Relaxed structures from a DFT study of Cu on Pd's site in free-standing monolayer PdSe2 (pentagonal)

They can include metastable forms and reference structures, such as a clean host or a free molecule. Learned potentials proposed many of the starting structures, and made any amorphous part.

A slab (CuPd23Se48, charge +2, net moment 1 μB), relaxed in r2SCAN+rVV10:
72
Lattice="16.9274 11.692 0 -16.9274 11.692 0 0 0 18" pbc="T T F"
Se -1.216 1.4 8.146
Se -2.835 4.326 8.223
Se 2.831 4.317 8.223
Se -1.223 7.241 8.244
Se 4.415 7.235 8.25
Se 14.083 10.146 8.196
Se 8.448 10.163 8.24
Se 4.417 13.088 8.245
Se 10.063 13.09 8.224
Se 2.802 16.019 8.25
Se 8.45 16.014 8.244
Se -1.222 18.931 8.237
Se 4.43 18.943 8.247
Se -6.867 7.246 8.259
Se 10.058 7.238 8.25
Se -14.12 10.204 8.321
Se -8.49 10.174 8.28
Se -2.841 10.165 8.263
Se 2.801 10.16 8.255
Se -12.529 13.065 8.334
Se -6.886 13.083 8.291
Se -1.227 13.086 8.264
Se -8.487 16.005 8.268
Se -2.843 16.005 8.254
Pd -0.613 3.613 8.944
Pd 5.016 3.615 9.043
Pd -9.086 6.548 9.012
Pd -3.439 6.548 9.005
Pd 2.194 6.534 9.009
Pd 7.841 6.547 9.013
Pd -6.269 9.472 9.031
Pd -0.62 9.466 9.018
Pd 5.022 9.468 9.008
Pd 10.671 9.472 8.99
Cu -14.727 12.393 8.998
Pd -3.446 12.394 9.024
Pd 2.2 12.394 9.011
Pd 7.848 12.394 8.998
Pd 13.508 12.384 8.953
Pd -6.269 15.316 9.029
Pd -0.621 15.319 9.011
Pd 5.021 15.321 9.001
Pd 10.672 15.315 8.989
Pd -3.439 18.24 9.002
Pd 2.207 18.254 9.003
Pd -0.615 21.172 8.962
Pd -11.914 9.481 9.056
Pd -9.106 12.402 9.056
Se 0.004 0.031 9.665
Se -4.032 2.921 9.732
Se 1.593 2.889 9.674
Se 11.289 11.705 9.726
Se -4.037 20.475 9.745
Se -5.657 5.849 9.761
Se -0.03 5.841 9.761
Se 5.624 5.854 9.774
Se -9.694 8.771 9.787
Se -4.047 8.773 9.776
Se 1.598 8.766 9.769
Se 7.245 8.781 9.765
Se -5.662 11.698 9.795
Se -0.017 11.699 9.778
Se 5.629 11.7 9.756
Se -9.684 14.639 9.812
Se -4.047 14.626 9.778
Se 1.599 14.627 9.766
Se 7.243 14.624 9.758
Se 5.623 17.547 9.77
Se -5.656 17.55 9.768
Se -0.014 17.554 9.765
Se 1.571 20.474 9.78
Se -11.313 11.694 9.854

A slab (CuPd23Se48, charge +1), relaxed in r2SCAN+rVV10:
72
Lattice="16.9274 11.692 0 -16.9274 11.692 0 0 0 18" pbc="T T F"
Se -1.217 1.4 8.142
Se -2.832 4.326 8.208
Se 2.835 4.317 8.207
Se -6.87 7.247 8.246
Se -1.229 7.247 8.225
Se 4.41 7.239 8.226
Se 10.059 7.237 8.239
Se 14.085 10.139 8.197
Se 2.804 10.166 8.233
Se 8.452 10.161 8.21
Se 4.41 13.093 8.229
Se 10.059 13.093 8.193
Se 8.449 16.017 8.231
Se -14.12 10.201 8.339
Se -8.486 10.178 8.286
Se -2.837 10.171 8.263
Se -12.528 13.062 8.336
Se -6.882 13.08 8.299
Se -1.231 13.088 8.277
Se -8.478 16.005 8.257
Se -2.842 16.002 8.268
Se 2.797 16.02 8.261
Se -1.223 18.929 8.26
Se 4.429 18.94 8.263
Pd -0.612 3.615 8.933
Pd 13.506 12.382 8.936
Pd 5.018 3.616 9.028
Pd -9.084 6.548 9.012
Pd -3.441 6.547 8.987
Pd 2.193 6.535 8.987
Pd 7.842 6.548 8.996
Pd -6.268 9.47 9.03
Pd -0.617 9.466 9.009
Pd 5.024 9.471 8.982
Pd 10.669 9.474 8.975
Cu -14.727 12.393 9
Pd -3.446 12.395 9.041
Pd 2.2 12.394 9.008
Pd 7.848 12.393 8.967
Pd -6.268 15.315 9.033
Pd -0.623 15.318 9.033
Pd 5.019 15.321 9
Pd 10.671 15.317 8.969
Pd -3.44 18.239 9.014
Pd 2.207 18.253 9.023
Pd -0.617 21.172 8.978
Pd -11.913 9.479 9.068
Pd -9.104 12.405 9.064
Se 0.004 0.035 9.666
Se -4.038 2.918 9.713
Se 1.595 2.892 9.662
Se -0.03 5.846 9.741
Se 7.243 8.785 9.744
Se 5.634 11.7 9.736
Se 11.285 11.709 9.705
Se 7.24 14.618 9.742
Se -4.047 20.476 9.75
Se -5.655 5.849 9.752
Se 5.625 5.857 9.751
Se -9.692 8.77 9.79
Se -4.048 8.769 9.77
Se 1.602 8.767 9.752
Se -5.658 11.693 9.811
Se -0.01 11.694 9.784
Se -9.683 14.647 9.806
Se -4.051 14.626 9.8
Se 1.597 14.622 9.783
Se 5.632 17.542 9.779
Se -5.658 17.551 9.771
Se -0.01 17.55 9.788
Se 1.567 20.473 9.799
Se -11.308 11.694 9.858

A slab (CuPd23Se48, net moment 1 μB), relaxed in r2SCAN+rVV10:
72
Lattice="16.9274 11.692 0 -16.9274 11.692 0 0 0 18" pbc="T T F"
Se 2.808 4.322 8.232
Se -6.868 7.239 8.243
Se -1.229 7.242 8.242
Se 4.421 7.243 8.249
Se -8.479 10.164 8.226
Se -2.837 10.165 8.239
Se -12.522 13.096 8.196
Se -6.87 13.09 8.236
Se -1.226 13.089 8.244
Se -8.477 16.016 8.239
Se -2.837 16.012 8.242
Se -1.208 1.382 8.283
Se -2.835 4.313 8.255
Se 10.058 7.245 8.255
Se -14.126 10.176 8.267
Se 2.811 10.167 8.251
Se 8.45 10.165 8.262
Se 14.091 10.163 8.262
Se 4.418 13.088 8.258
Se 10.061 13.087 8.262
Se 2.807 16.01 8.256
Se 8.451 16.009 8.257
Se -1.226 18.939 8.251
Se 4.412 18.932 8.251
Pd -0.618 3.624 9.009
Pd 5.022 3.625 8.986
Pd -9.083 6.549 9.006
Pd -3.443 6.547 9.004
Pd 7.843 6.548 9.011
Pd 2.204 6.55 8.999
Pd -11.908 9.471 8.992
Pd -6.265 9.471 8.995
Pd -0.622 9.471 9.001
Pd 5.025 9.47 9.016
Pd 10.666 9.471 9.02
Cu -14.726 12.393 8.997
Pd -9.091 12.395 8.98
Pd -3.443 12.394 8.999
Pd 2.201 12.394 9.012
Pd 7.845 12.394 9.022
Pd 13.492 12.392 9.029
Pd -6.264 15.317 9.001
Pd -0.623 15.318 9.006
Pd 5.023 15.317 9.017
Pd 10.667 15.317 9.018
Pd -3.442 18.239 9.008
Pd 2.197 18.238 9.015
Pd -0.622 21.164 9.023
Se 1.599 2.916 9.73
Se -11.319 11.713 9.718
Se -9.691 14.623 9.749
Se -0.001 0.002 9.804
Se -4.044 2.932 9.782
Se 5.627 5.848 9.765
Se -5.657 5.857 9.769
Se -0.012 5.852 9.757
Se -9.693 8.784 9.75
Se -4.05 8.778 9.758
Se 1.593 8.776 9.763
Se 7.238 8.775 9.78
Se -5.66 11.7 9.755
Se -0.017 11.699 9.764
Se 5.628 11.7 9.778
Se 11.274 11.7 9.78
Se -4.049 14.623 9.76
Se 1.591 14.622 9.771
Se 7.238 14.624 9.778
Se -5.656 17.543 9.767
Se -0.019 17.547 9.769
Se 5.631 17.548 9.77
Se -4.047 20.465 9.778
Se 1.595 20.469 9.774

A slab (CuPd23Se48, charge +1), relaxed in HSE06:
72
Lattice="17.0428 11.6918 0 -17.0428 11.6918 0 0 0 17" pbc="T T F"
Se -1.234 1.402 7.673
Se -2.839 4.321 7.74
Se 2.864 4.313 7.737
Se 14.19 10.136 7.724
Se 8.52 10.158 7.738
Se 10.119 13.089 7.723
Se -6.926 7.242 7.766
Se -1.249 7.243 7.752
Se 4.428 7.234 7.755
Se 10.117 7.235 7.763
Se -8.534 10.176 7.801
Se -2.846 10.167 7.782
Se 2.835 10.161 7.758
Se -6.94 13.076 7.814
Se -1.248 13.085 7.791
Se 4.433 13.087 7.752
Se -8.526 16.003 7.776
Se -2.851 16 7.782
Se 2.828 16.015 7.775
Se 8.518 16.013 7.756
Se -1.24 18.93 7.776
Se 4.453 18.933 7.773
Se -14.215 10.192 7.851
Se -12.622 13.057 7.852
Pd -0.615 3.618 8.448
Pd 13.596 12.382 8.442
Pd 5.054 3.615 8.528
Pd -9.146 6.548 8.508
Pd -3.466 6.547 8.492
Pd 2.206 6.536 8.494
Pd 7.895 6.547 8.498
Pd -6.311 9.47 8.524
Pd -0.622 9.467 8.509
Pd 5.058 9.469 8.488
Pd 10.742 9.473 8.481
Cu -14.828 12.394 8.503
Pd -3.47 12.395 8.532
Pd 2.216 12.393 8.505
Pd 7.902 12.391 8.474
Pd -6.309 15.314 8.525
Pd -0.626 15.318 8.522
Pd 5.054 15.319 8.497
Pd 10.742 15.317 8.477
Pd -3.463 18.239 8.509
Pd 2.225 18.251 8.514
Pd -0.623 21.172 8.479
Pd -11.997 9.476 8.552
Pd -9.164 12.404 8.559
Se 0.01 0.04 9.152
Se -4.077 2.92 9.198
Se 1.602 2.904 9.156
Se -5.686 5.853 9.233
Se -0.023 5.853 9.23
Se 5.672 5.856 9.232
Se -4.087 8.773 9.246
Se 1.603 8.771 9.234
Se 7.284 8.787 9.226
Se 5.681 11.702 9.218
Se 11.373 11.711 9.19
Se 7.278 14.621 9.223
Se -5.685 17.552 9.245
Se -4.084 20.476 9.23
Se -9.772 8.775 9.259
Se -11.376 11.692 9.327
Se -5.687 11.696 9.28
Se -0.002 11.699 9.257
Se -9.757 14.649 9.281
Se -4.088 14.629 9.269
Se 1.597 14.625 9.253
Se 5.681 17.544 9.251
Se 0.003 17.553 9.255
Se 1.568 20.474 9.271

A slab (CuPd23Se48, net moment 1 μB), relaxed in HSE06:
72
Lattice="17.0428 11.6918 0 -17.0428 11.6918 0 0 0 17" pbc="T T F"
Se -8.527 10.16 7.741
Se -12.606 13.096 7.708
Se -6.926 13.086 7.748
Se -1.228 1.381 7.811
Se -2.845 4.309 7.774
Se 2.833 4.315 7.757
Se -6.925 7.235 7.758
Se -1.248 7.239 7.755
Se 4.44 7.238 7.765
Se 10.117 7.242 7.771
Se -14.21 10.159 7.772
Se -2.846 10.162 7.751
Se 2.839 10.163 7.764
Se 8.518 10.162 7.777
Se 14.196 10.16 7.788
Se -1.244 13.086 7.758
Se 4.439 13.084 7.773
Se 10.12 13.084 7.781
Se -8.524 16.013 7.753
Se -2.846 16.009 7.759
Se 2.837 16.006 7.773
Se 8.518 16.004 7.774
Se -1.245 18.935 7.769
Se 4.434 18.925 7.771
Pd -0.624 3.627 8.514
Pd 5.059 3.626 8.48
Pd -9.145 6.548 8.502
Pd -3.467 6.547 8.497
Pd 7.897 6.548 8.504
Pd 2.218 6.55 8.493
Pd -11.988 9.468 8.484
Pd -6.307 9.471 8.486
Pd -0.627 9.472 8.491
Pd 5.058 9.47 8.507
Pd 10.737 9.47 8.516
Cu -14.826 12.394 8.499
Pd -9.15 12.395 8.472
Pd -3.466 12.394 8.49
Pd 2.216 12.393 8.502
Pd 7.898 12.393 8.515
Pd 13.582 12.392 8.53
Pd -6.306 15.317 8.492
Pd -0.627 15.317 8.5
Pd 5.058 15.315 8.512
Pd 10.739 15.316 8.514
Pd -3.466 18.238 8.504
Pd 2.214 18.237 8.51
Pd -0.628 21.161 8.525
Se 1.597 2.934 9.229
Se -5.686 5.86 9.24
Se -0.004 5.861 9.23
Se 5.675 5.852 9.237
Se -9.767 8.786 9.223
Se -4.087 8.782 9.226
Se 1.593 8.78 9.23
Se 7.277 8.778 9.249
Se -11.383 11.713 9.188
Se -5.688 11.702 9.222
Se -0.007 11.702 9.232
Se 5.676 11.701 9.248
Se -9.764 14.626 9.219
Se -4.086 14.624 9.23
Se 1.592 14.624 9.241
Se -5.686 17.545 9.239
Se -0.008 17.549 9.241
Se 5.68 17.548 9.245
Se 1.599 20.472 9.247
Se -0.003 0.001 9.292
Se -4.083 2.936 9.258
Se 11.358 11.702 9.256
Se 7.278 14.625 9.25
Se -4.087 20.466 9.255

A slab (CuPd23Se48, charge -1), relaxed in r2SCAN+rVV10:
72
Lattice="16.9274 11.692 0 -16.9274 11.692 0 0 0 18" pbc="T T F"
Se 2.855 4.358 8.069
Se -14.137 10.114 8.143
Se -12.501 13.096 8.138
Se -2.884 4.303 8.226
Se -6.868 7.237 8.237
Se -1.254 7.244 8.179
Se 4.466 7.26 8.179
Se -8.473 10.158 8.2
Se -2.848 10.167 8.21
Se 2.824 10.178 8.21
Se -6.854 13.1 8.211
Se -1.229 13.097 8.227
Se -8.472 16.016 8.243
Se 4.393 18.926 8.238
Se 10.074 7.249 8.284
Se 8.459 10.167 8.293
Se 14.084 10.166 8.343
Se 4.428 13.089 8.26
Se 10.065 13.08 8.316
Se -2.836 16.023 8.264
Se 2.808 16.002 8.255
Se 8.452 16.003 8.264
Se -1.234 18.944 8.29
Se -1.225 1.331 8.353
Pd -0.636 3.62 8.907
Pd 5.041 3.628 8.909
Pd 2.239 6.565 8.87
Pd -11.907 9.464 8.932
Pd -0.627 9.469 8.944
Cu -14.772 12.302 8.931
Pd -9.073 12.388 8.947
Pd -9.082 6.547 8.997
Pd -3.455 6.546 8.98
Pd 7.853 6.55 9.014
Pd -6.262 9.47 8.979
Pd 5.031 9.477 8.996
Pd -3.441 12.395 8.984
Pd 2.204 12.393 8.988
Pd -6.257 15.318 9.007
Pd -0.622 15.319 9.013
Pd 5.025 15.313 9.02
Pd 10.661 15.318 9.049
Pd 2.187 18.226 9.019
Pd 10.665 9.469 9.074
Pd 7.843 12.393 9.051
Pd 13.47 12.395 9.105
Pd -3.446 18.239 9.054
Pd -0.619 21.162 9.078
Se 1.593 2.883 9.467
Se 0.028 5.827 9.622
Se -11.312 11.713 9.641
Se 5.623 5.852 9.72
Se -9.698 8.788 9.722
Se -4.045 8.78 9.741
Se 1.591 8.765 9.682
Se -5.66 11.7 9.733
Se -0.014 11.686 9.722
Se -9.7 14.616 9.735
Se 1.629 20.477 9.735
Se -4.046 2.951 9.814
Se -5.659 5.864 9.774
Se 7.23 8.769 9.788
Se 5.622 11.699 9.791
Se -4.046 14.615 9.766
Se 1.592 14.613 9.765
Se 7.236 14.627 9.793
Se -5.661 17.537 9.802
Se -0.02 17.543 9.793
Se 5.633 17.549 9.759
Se -4.054 20.458 9.847
Se 11.254 11.697 9.857
Se 16.891 11.682 9.931

A slab (CuPd23Se48, charge -1), relaxed in r2SCAN+rVV10:
72
Lattice="16.9274 11.692 0 -16.9274 11.692 0 0 0 18" pbc="T T F"
Se -12.3 13.159 7.769
Se -8.444 10.157 8.113
Se -6.801 13.097 8.137
Se -8.429 16.036 8.141
Se 2.81 4.312 8.153
Se -6.859 7.225 8.228
Se 4.431 7.25 8.219
Se 10.077 7.254 8.241
Se -1.212 7.207 8.312
Se -14.202 10.23 8.261
Se -2.809 10.151 8.274
Se 2.797 10.172 8.297
Se 8.437 10.177 8.276
Se 14.065 10.155 8.349
Se -1.2 13.093 8.312
Se 4.397 13.106 8.324
Se 10.049 13.08 8.32
Se -2.81 16.024 8.295
Se 8.446 16.007 8.274
Se -1.227 18.953 8.34
Se 4.333 18.968 8.287
Se -2.815 4.272 8.361
Se 2.778 16.038 8.357
Se -1.205 1.266 8.514
Cu -14.404 12.508 8.667
Pd 5.072 3.636 8.803
Pd -9.031 12.401 8.832
Pd -11.936 9.519 8.895
Pd 2.23 6.525 8.974
Pd 7.856 6.546 8.959
Pd -9.092 6.565 8.969
Pd -6.254 9.463 8.951
Pd 5.018 9.469 9.026
Pd -3.425 12.386 9.017
Pd -6.239 15.32 8.953
Pd -0.593 3.55 9.066
Pd -3.431 6.524 9.057
Pd -0.609 9.446 9.059
Pd 10.64 9.468 9.057
Pd 2.194 12.395 9.088
Pd 7.824 12.4 9.053
Pd 13.437 12.377 9.136
Pd -0.616 15.324 9.099
Pd 5.008 15.339 9.062
Pd 10.655 15.314 9.062
Pd -3.452 18.239 9.066
Pd 2.156 18.273 9.128
Pd -0.674 21.166 9.207
Se -11.307 11.792 9.453
Se 1.663 2.768 9.605
Se -9.713 8.825 9.634
Se -9.661 14.62 9.606
Se 5.639 5.824 9.703
Se -5.662 11.698 9.702
Se 0.053 5.78 9.766
Se -5.664 5.856 9.785
Se 1.608 8.74 9.795
Se -4.057 8.768 9.769
Se 7.23 8.755 9.766
Se -0.016 11.678 9.83
Se 5.618 11.694 9.816
Se -4.05 14.613 9.771
Se 7.226 14.638 9.804
Se -5.677 17.535 9.773
Se 5.627 17.588 9.76
Se -4.085 20.457 9.846
Se -4.073 2.922 9.872
Se 11.217 11.686 9.867
Se 1.592 14.623 9.87
Se -0.049 17.564 9.88
Se 1.586 20.532 9.878
Se 16.671 11.643 10.231

A slab (CuPd23Se48, charge -1, net moment 2 μB), relaxed in r2SCAN+rVV10:
72
Lattice="16.9274 11.692 0 -16.9274 11.692 0 0 0 18" pbc="T T F"
Se -6.868 7.244 8.236
Se -1.226 7.235 8.249
Se 4.424 7.24 8.234
Se 10.063 7.246 8.233
Se -14.102 10.205 8.248
Se -8.476 10.168 8.207
Se -2.851 10.165 8.231
Se 2.803 10.166 8.234
Se 8.458 10.174 8.217
Se 14.057 10.173 8.223
Se -12.523 13.096 8.199
Se -6.862 13.083 8.22
Se -1.233 13.084 8.236
Se 4.418 13.085 8.23
Se 10.069 13.085 8.232
Se -8.473 16.007 8.229
Se 2.815 16.002 8.241
Se 8.458 16.007 8.237
Se -1.237 18.931 8.231
Se 4.412 18.947 8.234
Se -1.216 1.378 8.279
Se -2.841 4.314 8.26
Se 2.826 4.313 8.294
Se -2.842 16.013 8.253
Pd -0.629 3.612 9.009
Pd 5.056 3.612 9.009
Pd -9.082 6.544 8.987
Pd 7.85 6.544 8.986
Pd -3.444 6.552 9.006
Pd 2.207 6.554 9.003
Pd -11.898 9.485 8.988
Pd -6.267 9.473 8.993
Pd -0.633 9.478 8.998
Pd 5.02 9.478 8.987
Pd 10.663 9.473 9.001
Cu -14.729 12.393 9
Pd -9.079 12.396 8.976
Pd -3.45 12.389 8.998
Pd 2.2 12.394 8.991
Pd 7.85 12.398 8.99
Pd 13.48 12.392 9.018
Pd -6.26 15.314 8.988
Pd -0.621 15.31 8.997
Pd 5.034 15.31 8.99
Pd 10.669 15.315 9.001
Pd -3.448 18.245 9
Pd 2.194 18.235 8.989
Pd -0.655 21.174 8.986
Se -9.685 8.781 9.736
Se 1.586 8.788 9.748
Se 7.243 8.775 9.732
Se -11.309 11.717 9.719
Se 5.634 11.703 9.747
Se 1.596 14.62 9.75
Se 5.628 17.551 9.742
Se 1.574 20.473 9.706
Se -4.049 2.927 9.788
Se 1.574 2.889 9.752
Se -0.01 5.842 9.759
Se -5.658 5.853 9.757
Se 5.639 5.858 9.755
Se -4.054 8.781 9.757
Se -5.666 11.703 9.759
Se -0.016 11.704 9.754
Se 11.263 11.704 9.771
Se 16.923 11.691 9.801
Se -9.654 14.617 9.769
Se -4.054 14.614 9.771
Se 7.251 14.622 9.758
Se -5.66 17.543 9.752
Se -0.024 17.546 9.75
Se -4.052 20.472 9.761

A slab (CuPd23Se48, charge -1), relaxed in HSE06:
72
Lattice="17.0428 11.6918 0 -17.0428 11.6918 0 0 0 17" pbc="T T F"
Se -12.416 13.159 7.327
Se 2.833 4.312 7.678
Se 4.46 7.248 7.733
Se -8.497 10.152 7.652
Se -6.866 13.097 7.663
Se -8.482 16.035 7.68
Se -6.916 7.225 7.756
Se -1.236 7.214 7.791
Se 10.135 7.252 7.771
Se -14.266 10.179 7.779
Se -2.827 10.153 7.764
Se 2.837 10.173 7.786
Se 8.512 10.176 7.807
Se -1.222 13.092 7.793
Se 4.431 13.103 7.829
Se -2.821 16.023 7.797
Se 8.518 16.005 7.808
Se -1.245 18.947 7.843
Se 4.376 18.954 7.818
Se -2.835 4.276 7.863
Se 14.185 10.165 7.891
Se 10.115 13.08 7.855
Se 2.823 16.03 7.855
Se -1.224 1.284 8.035
Pd 5.101 3.639 8.316
Pd -9.098 12.399 8.341
Cu -14.583 12.484 8.262
Pd -12.003 9.506 8.412
Pd -6.294 9.467 8.449
Pd -3.455 6.532 8.536
Pd 2.246 6.539 8.452
Pd -9.148 6.564 8.489
Pd 7.91 6.55 8.471
Pd -0.615 9.455 8.513
Pd 5.056 9.472 8.513
Pd -3.448 12.389 8.491
Pd -6.282 15.321 8.455
Pd -0.604 3.575 8.562
Pd 10.721 9.47 8.564
Pd 2.215 12.396 8.551
Pd 7.885 12.401 8.56
Pd -0.618 15.322 8.564
Pd 5.051 15.335 8.56
Pd 10.733 15.318 8.572
Pd -3.471 18.239 8.553
Pd 2.183 18.26 8.612
Pd 13.541 12.387 8.652
Pd -0.664 21.16 8.695
Se -11.373 11.79 8.948
Se 1.649 2.849 9.134
Se -9.775 8.823 9.141
Se -9.744 14.621 9.093
Se 0.053 5.813 9.212
Se 5.686 5.837 9.187
Se -4.085 8.779 9.228
Se 1.605 8.757 9.235
Se 7.269 8.763 9.248
Se -5.683 11.705 9.173
Se -4.08 14.617 9.232
Se -5.685 5.866 9.264
Se -0.003 11.686 9.261
Se 5.667 11.699 9.285
Se 1.595 14.622 9.312
Se 7.271 14.639 9.289
Se -5.698 17.539 9.25
Se -0.033 17.557 9.329
Se 5.68 17.582 9.255
Se -4.114 20.456 9.323
Se 1.603 20.515 9.344
Se -4.101 2.939 9.352
Se 11.313 11.69 9.353
Se 16.851 11.639 9.673

A slab (CuPd23Se48, charge -1, net moment 2 μB), relaxed in HSE06:
72
Lattice="17.0428 11.6918 0 -17.0428 11.6918 0 0 0 17" pbc="T T F"
Se -8.519 10.159 7.73
Se 8.524 10.165 7.743
Se 14.16 10.172 7.749
Se -12.604 13.09 7.719
Se -6.915 13.082 7.744
Se 8.525 16.004 7.747
Se 4.436 18.935 7.749
Se -1.236 1.379 7.803
Se -2.86 4.315 7.775
Se 2.85 4.314 7.821
Se -6.918 7.238 7.752
Se -1.249 7.235 7.777
Se 4.442 7.234 7.772
Se 10.127 7.239 7.752
Se -14.183 10.187 7.765
Se -2.861 10.162 7.761
Se 2.835 10.163 7.762
Se -1.253 13.079 7.762
Se 4.439 13.08 7.754
Se 10.128 13.082 7.754
Se -8.517 16.003 7.757
Se -2.856 16.01 7.771
Se 2.845 16.001 7.764
Se -1.259 18.924 7.75
Pd -0.642 3.617 8.514
Pd 5.092 3.618 8.505
Pd -9.139 6.546 8.478
Pd -3.472 6.549 8.509
Pd 7.907 6.547 8.487
Pd 2.218 6.552 8.512
Pd -11.972 9.477 8.48
Pd -6.306 9.471 8.49
Pd -0.637 9.475 8.502
Pd 5.057 9.476 8.492
Pd 10.734 9.471 8.497
Cu -14.828 12.396 8.506
Pd -9.136 12.391 8.474
Pd -3.473 12.39 8.503
Pd 2.216 12.393 8.492
Pd 7.905 12.396 8.484
Pd 13.568 12.394 8.518
Pd -6.301 15.315 8.493
Pd -0.626 15.31 8.495
Pd 5.068 15.311 8.485
Pd 10.739 15.315 8.499
Pd -3.474 18.239 8.501
Pd 2.212 18.235 8.482
Pd -0.66 21.167 8.492
Se 1.566 2.914 9.24
Se -5.692 5.856 9.236
Se -0.006 5.853 9.243
Se 5.692 5.863 9.239
Se -9.751 8.778 9.212
Se -4.092 8.782 9.241
Se 1.586 8.788 9.225
Se 7.287 8.776 9.216
Se -11.373 11.714 9.191
Se -5.695 11.703 9.235
Se -0.007 11.706 9.231
Se 5.685 11.708 9.224
Se 11.348 11.703 9.245
Se -9.725 14.613 9.246
Se -4.089 14.62 9.246
Se 1.595 14.623 9.224
Se 7.292 14.623 9.225
Se -5.693 17.546 9.237
Se -0.011 17.551 9.217
Se 5.681 17.551 9.21
Se -4.093 20.473 9.236
Se 1.579 20.471 9.18
Se -4.091 2.936 9.259
Se 17.032 11.695 9.281

A slab (CuPd23Se48, charge -2, net moment 3 μB), relaxed in r2SCAN+rVV10:
72
Lattice="16.9274 11.692 0 -16.9274 11.692 0 0 0 18" pbc="T T F"
Se -12.546 13.093 8.146
Se 4.41 7.239 8.178
Se 10.063 7.243 8.244
Se -6.875 7.25 8.231
Se -14.122 10.206 8.223
Se -8.482 10.161 8.179
Se 2.779 10.167 8.217
Se 8.458 10.16 8.17
Se -6.862 13.083 8.24
Se 4.399 13.08 8.181
Se 10.069 13.079 8.212
Se -8.471 15.999 8.209
Se 2.79 15.999 8.227
Se 8.456 16.004 8.184
Se 4.392 18.941 8.191
Se -1.19 1.379 8.322
Se -2.823 4.312 8.28
Se 2.804 4.311 8.279
Se -1.204 7.247 8.289
Se -2.835 10.169 8.282
Se 14.075 10.167 8.267
Se -1.216 13.092 8.299
Se -2.828 16.012 8.319
Se -1.22 18.934 8.304
Pd -9.094 6.538 8.945
Pd -11.917 9.475 8.944
Pd 5.002 9.474 8.936
Pd -9.091 12.391 8.95
Pd 7.843 12.389 8.936
Pd 5.017 15.302 8.938
Pd -0.61 3.618 9.044
Pd 5.038 3.604 8.962
Pd 7.84 6.538 8.953
Pd -3.432 6.554 9.019
Pd 2.209 6.556 8.998
Pd -6.272 9.475 8.991
Pd -0.615 9.485 9.047
Pd 10.659 9.475 8.995
Cu -14.727 12.393 9.001
Pd -3.442 12.394 9.047
Pd 2.201 12.393 8.998
Pd 13.49 12.394 9.039
Pd -6.26 15.311 9.001
Pd 10.67 15.308 8.97
Pd -3.441 18.248 9.05
Pd 2.193 18.232 9
Pd -0.635 21.182 9.041
Pd -0.6 15.315 9.063
Se -5.655 5.844 9.722
Se 5.62 5.852 9.701
Se -9.701 8.778 9.692
Se 7.229 8.775 9.678
Se -11.336 11.712 9.672
Se 5.619 11.697 9.696
Se 11.259 11.706 9.746
Se -9.673 14.616 9.733
Se 7.241 14.619 9.692
Se 5.611 17.54 9.692
Se 1.599 20.476 9.724
Se -4.05 2.936 9.793
Se 1.593 2.889 9.777
Se 0.007 5.846 9.796
Se -4.059 8.779 9.778
Se 1.61 8.79 9.767
Se -5.669 11.7 9.763
Se 0.002 11.705 9.81
Se -4.058 14.621 9.821
Se 1.624 14.619 9.779
Se -5.663 17.541 9.759
Se -0.006 17.548 9.823
Se -4.058 20.48 9.792
Se -16.909 11.694 9.854

A slab (CuPd23Se48, charge -2, net moment 1 μB), relaxed in r2SCAN+rVV10:
72
Lattice="16.9274 11.692 0 -16.9274 11.692 0 0 0 18" pbc="T T F"
Se -12.346 13.138 7.654
Se -8.427 10.138 7.997
Se -6.784 13.093 8.023
Se -8.408 16.041 8.005
Se 2.772 4.301 8.116
Se 4.408 7.242 8.105
Se -6.845 7.213 8.185
Se 10.095 7.274 8.183
Se 2.775 10.176 8.237
Se 8.459 10.179 8.223
Se 4.305 18.967 8.249
Se -1.198 7.2 8.307
Se -2.795 10.15 8.251
Se -14.246 10.238 8.274
Se -1.176 13.101 8.28
Se 4.382 13.109 8.26
Se 10.074 13.077 8.324
Se -2.792 16.038 8.293
Se 8.466 15.994 8.252
Se -2.797 4.26 8.422
Se 14.085 10.162 8.423
Se 2.756 16.047 8.351
Se -1.2 18.969 8.382
Se -1.182 1.255 8.607
Pd 5.057 3.616 8.669
Pd -9.026 12.394 8.682
Cu -14.413 12.518 8.658
Pd 7.861 6.545 8.837
Pd -11.961 9.52 8.822
Pd 2.228 6.523 8.931
Pd -9.089 6.562 8.902
Pd -6.243 9.465 8.877
Pd 5.002 9.456 8.93
Pd -6.226 15.317 8.852
Pd -0.602 9.444 9.046
Pd 10.651 9.474 9.044
Pd -3.417 12.394 8.967
Pd 2.19 12.392 9.049
Pd 7.828 12.397 9.002
Pd 4.994 15.332 9.016
Pd -0.576 3.548 9.127
Pd -3.422 6.529 9.062
Pd -0.609 15.325 9.106
Pd 10.675 15.313 9.07
Pd -3.441 18.249 9.067
Pd 2.15 18.274 9.149
Pd 13.446 12.378 9.204
Se -11.301 11.796 9.322
Pd -0.664 21.167 9.292
Se -9.656 14.617 9.438
Se -9.716 8.833 9.521
Se 1.688 2.77 9.631
Se 5.641 5.807 9.551
Se -5.663 11.704 9.599
Se 7.225 8.742 9.669
Se -4.053 8.778 9.745
Se 5.611 11.679 9.722
Se -4.051 14.614 9.736
Se -5.678 17.526 9.696
Se 5.63 17.59 9.693
Se 0.069 5.793 9.78
Se -5.66 5.866 9.761
Se 1.623 8.744 9.757
Se -0.015 11.68 9.813
Se 7.221 14.633 9.76
Se -4.065 2.923 9.934
Se 11.212 11.682 9.881
Se 1.597 14.613 9.865
Se -0.046 17.558 9.92
Se -4.091 20.448 9.881
Se 1.602 20.532 9.929
Se 16.671 11.638 10.346
